Relaxed surfaces of MoSi2 (I4/mmm)

Miller indices refer to the conventional cell with roughly a = 3.2 Å, c = 7.8 Å. A slab's termination, or an adsorbate's site, needn't be the most stable one. Unless it was free, the lattice is the bulk crystal's, which may come from another functional.

A (110) slab with H added as an adsorbate (HMo12Si24), relaxed in r2SCAN with the first 18 atoms held:
37
Lattice="-6.7658 3.9182 0 -0.0208 -7.8365 0 0 0 21.3718" pbc="T T F"
Mo -2.269 -3.918 6.128
Si -4.555 -2.594 6.053
Si -0.037 -2.594 6.053
Si -6.749 -1.324 6.053
Si -2.232 -1.324 6.053
Mo -4.517 0 6.128
Mo 0 0 6.128
Si -2.286 1.324 6.053
Si -4.48 2.594 6.053
Si -1.155 -4.564 8.285
Si -3.384 -3.273 8.285
Mo -5.652 -1.959 8.318
Mo -1.135 -1.959 8.318
Si -3.403 -0.646 8.285
Si -5.632 0.646 8.285
Si -1.115 0.646 8.285
Mo -3.383 1.959 8.318
Si -5.651 3.273 8.285
Mo -2.268 -3.919 10.545
Mo -6.782 -3.914 10.555
Si -4.524 -2.611 10.587
Si -0.017 -2.604 10.586
Si -6.776 -1.307 10.589
Si -2.247 -1.314 10.588
Mo -4.519 -0.006 10.555
Si -2.267 1.311 10.586
Si -4.496 2.603 10.588
Mo -1.13 -1.961 12.743
Mo -3.379 1.956 12.743
Si -1.167 -4.557 12.823
Si -3.364 -3.285 12.824
Mo -5.648 -1.962 12.793
Si -3.416 -0.633 12.828
Si -5.607 0.636 12.828
Si -1.095 0.627 12.826
Si -5.669 3.277 12.826
H -5.616 -1.938 14.543

A (110) slab with H added as an adsorbate (HMo12Si24), relaxed in r2SCAN with the first 18 atoms held:
37
Lattice="-6.7658 3.9182 0 -0.0208 -7.8365 0 0 0 21.3718" pbc="T T F"
Mo -2.269 -3.918 6.128
Si -4.555 -2.594 6.053
Si -0.037 -2.594 6.053
Si -6.749 -1.324 6.053
Si -2.232 -1.324 6.053
Mo -4.517 0 6.128
Mo 0 0 6.128
Si -2.286 1.324 6.053
Si -4.48 2.594 6.053
Si -1.155 -4.564 8.285
Si -3.384 -3.273 8.285
Mo -5.652 -1.959 8.318
Mo -1.135 -1.959 8.318
Si -3.403 -0.646 8.285
Si -5.632 0.646 8.285
Si -1.115 0.646 8.285
Mo -3.383 1.959 8.318
Si -5.651 3.273 8.285
Mo -2.271 -3.919 10.538
Mo -4.522 0.004 10.549
Si -4.51 -5.233 10.58
Si -4.534 -2.604 10.583
Si -0.017 -2.601 10.591
Si -6.769 -1.316 10.577
Si -2.251 -1.315 10.599
Mo -0.001 -0.002 10.568
Si -2.267 1.312 10.58
Mo -3.374 -5.876 12.738
Mo -5.663 -1.961 12.733
Si -5.6 -4.527 12.803
Si -1.152 -4.531 12.799
Si -3.35 -3.27 12.823
Mo -1.137 -1.931 12.77
Si -3.448 -0.614 12.818
Si -5.609 0.653 12.838
Si -1.103 -7.18 12.863
H -0.968 -0.708 14.091

A (110) slab with S added as an adsorbate (Mo12SSi24), relaxed in r2SCAN with the first 18 atoms held:
37
Lattice="-6.7658 3.9182 0 -0.0208 -7.8365 0 0 0 21.3718" pbc="T T F"
Mo -2.269 -3.918 6.128
Si -4.555 -2.594 6.053
Si -0.037 -2.594 6.053
Si -6.749 -1.324 6.053
Si -2.232 -1.324 6.053
Mo -4.517 0 6.128
Mo 0 0 6.128
Si -2.286 1.324 6.053
Si -4.48 2.594 6.053
Si -1.155 -4.564 8.285
Si -3.384 -3.273 8.285
Mo -5.652 -1.959 8.318
Mo -1.135 -1.959 8.318
Si -3.403 -0.646 8.285
Si -5.632 0.646 8.285
Si -1.115 0.646 8.285
Mo -3.383 1.959 8.318
Si -5.651 3.273 8.285
Mo -2.269 -3.927 10.548
Mo -4.511 0.001 10.547
Si -2.277 1.316 10.536
Si -4.483 2.594 10.539
Si -4.526 -2.599 10.597
Si -0.021 -2.62 10.597
Si -6.759 -1.306 10.598
Si -2.253 -1.327 10.598
Mo -6.762 3.915 10.592
Si -1.21 0.698 12.745
Mo -3.378 1.951 12.725
Si -5.547 3.209 12.748
Si -1.158 -4.541 12.83
Si -3.35 -3.271 12.829
Mo -5.658 -1.985 12.761
Mo -1.119 -1.949 12.761
Si -3.429 -0.661 12.829
Si -5.621 0.608 12.828
S -6.765 3.909 14.485
